Relaxed structures from a DFT study of the reaction GeH4(g) → GeH3* + H* (dissociative adsorption) at the two atoms of one dimer (bare Si and bare Si) on clean Si(001)-2×1, with one Sn atom just under the site

They can include metastable forms and reference structures, such as a clean host or a free molecule. Learned potentials proposed many of the starting structures, and made any amorphous part.

A slab (GeH36Si111Sn), relaxed in r2SCAN+rVV10 with the first 64 atoms held:
149
Lattice="15.3748 0 0 0 15.3748 0 0 0 25" pbc="T T F"
H 1.922 0.789 6
H 5.766 0.789 6
H 9.609 0.789 6
H 13.453 0.789 6
H 1.922 3.055 6
H 5.766 3.055 6
H 9.609 3.055 6
H 13.453 3.055 6
H 1.922 4.633 6
H 5.766 4.633 6
H 9.609 4.633 6
H 13.453 4.633 6
H 1.922 6.899 6
H 5.766 6.899 6
H 9.609 6.899 6
H 13.453 6.899 6
H 1.922 8.476 6
H 5.766 8.476 6
H 9.609 8.476 6
H 13.453 8.476 6
H 1.922 10.742 6
H 5.766 10.742 6
H 9.609 10.742 6
H 13.453 10.742 6
H 1.922 12.32 6
H 5.766 12.32 6
H 9.609 12.32 6
H 13.453 12.32 6
H 1.922 14.586 6
H 5.766 14.586 6
H 9.609 14.586 6
H 13.453 14.586 6
Si 1.922 1.922 6.968
Si 5.766 1.922 6.968
Si 9.609 1.922 6.968
Si 13.453 1.922 6.968
Si 1.922 5.766 6.968
Si 5.766 5.766 6.968
Si 9.609 5.766 6.968
Si 13.453 5.766 6.968
Si 1.922 9.609 6.968
Si 5.766 9.609 6.968
Si 9.609 9.609 6.968
Si 13.453 9.609 6.968
Si 1.922 13.453 6.968
Si 5.766 13.453 6.968
Si 9.609 13.453 6.968
Si 13.453 13.453 6.968
Si 0 1.922 8.327
Si 3.844 1.922 8.327
Si 7.687 1.922 8.327
Si 11.531 1.922 8.327
Si 0 5.766 8.327
Si 3.844 5.766 8.327
Si 7.687 5.766 8.327
Si 11.531 5.766 8.327
Si 0 9.609 8.327
Si 3.844 9.609 8.327
Si 7.687 9.609 8.327
Si 11.531 9.609 8.327
Si 0 13.453 8.327
Si 3.844 13.453 8.327
Si 7.687 13.453 8.327
Si 11.531 13.453 8.327
Si 3.915 0.001 9.685
Si 7.675 0.001 9.688
Si 11.594 -0.001 9.683
Si 15.364 -0.001 9.683
Si 3.852 3.838 9.681
Si 7.629 3.848 9.693
Si 11.545 3.841 9.683
Si 15.303 3.843 9.68
Si 3.898 7.691 9.677
Si 7.672 7.684 9.691
Si 11.592 7.689 9.681
Si 15.348 7.688 9.683
Si 3.867 11.529 9.689
Si 7.629 11.53 9.685
Si 11.553 11.535 9.679
Si 15.318 11.532 9.679
Si 1.959 -0.002 10.94
Si 9.642 0.01 10.949
Si 1.881 3.837 10.937
Si 1.941 7.688 10.934
Si 9.644 7.693 10.947
Si 1.896 11.528 10.943
Si 9.59 11.538 10.937
Si 9.59 3.861 10.955
Si 5.723 3.829 11.136
Si 13.419 3.846 11.141
Si 5.778 7.698 11.132
Si 13.474 7.684 11.144
Si 13.431 11.536 11.13
Si 13.486 15.371 11.134
Si 5.802 0.004 11.151
Si 5.745 11.523 11.151
Si 1.926 1.919 12.271
Si 9.62 1.935 12.274
Si 1.862 5.764 12.253
Si 9.651 5.781 12.277
Si 1.925 9.603 12.269
Si 9.63 9.622 12.26
Si 1.927 13.451 12.267
Si 9.611 13.457 12.272
Si 13.46 1.916 12.535
Si 5.619 5.767 12.499
Si 13.454 9.619 12.533
Si 13.456 13.451 12.545
Si 5.782 1.924 12.573
Si 13.425 5.762 12.56
Si 5.783 9.599 12.57
Si 5.771 13.449 12.553
Si 3.741 1.813 13.812
Si 11.446 1.815 13.793
Si 0.103 2.022 13.8
Si 7.827 1.982 13.827
Si 0.069 5.651 13.8
Si 3.65 5.874 13.785
Si 11.421 5.885 13.839
Si 3.74 9.493 13.808
Si 11.446 9.505 13.801
Si 0.098 9.717 13.793
Si 7.847 9.727 13.782
Si 0.109 13.346 13.798
Si 7.792 13.319 13.814
Si 3.742 13.558 13.804
Si 11.432 13.555 13.802
Sn 7.711 5.629 13.997
Si 2.821 3.831 14.534
Si 0.954 7.682 14.53
Si 2.858 11.527 14.534
Si 10.547 11.527 14.53
Si 8.701 15.323 14.514
Si 0.996 15.372 14.535
Si 10.569 3.825 14.568
Si 8.718 7.831 14.841
Si 0.634 11.528 15.248
Si 0.601 3.838 15.26
Si 3.175 7.681 15.263
Si 11.053 7.728 15.34
Si 8.321 11.52 15.263
Si 3.219 15.37 15.267
Si 10.918 15.372 15.255
Si 8.419 3.613 15.476
H 5.909 9.074 16.361
H 8.194 8.107 16.541
H 6.269 6.719 17.241
Ge 6.742 8.158 17.231
H 7.031 8.714 18.614
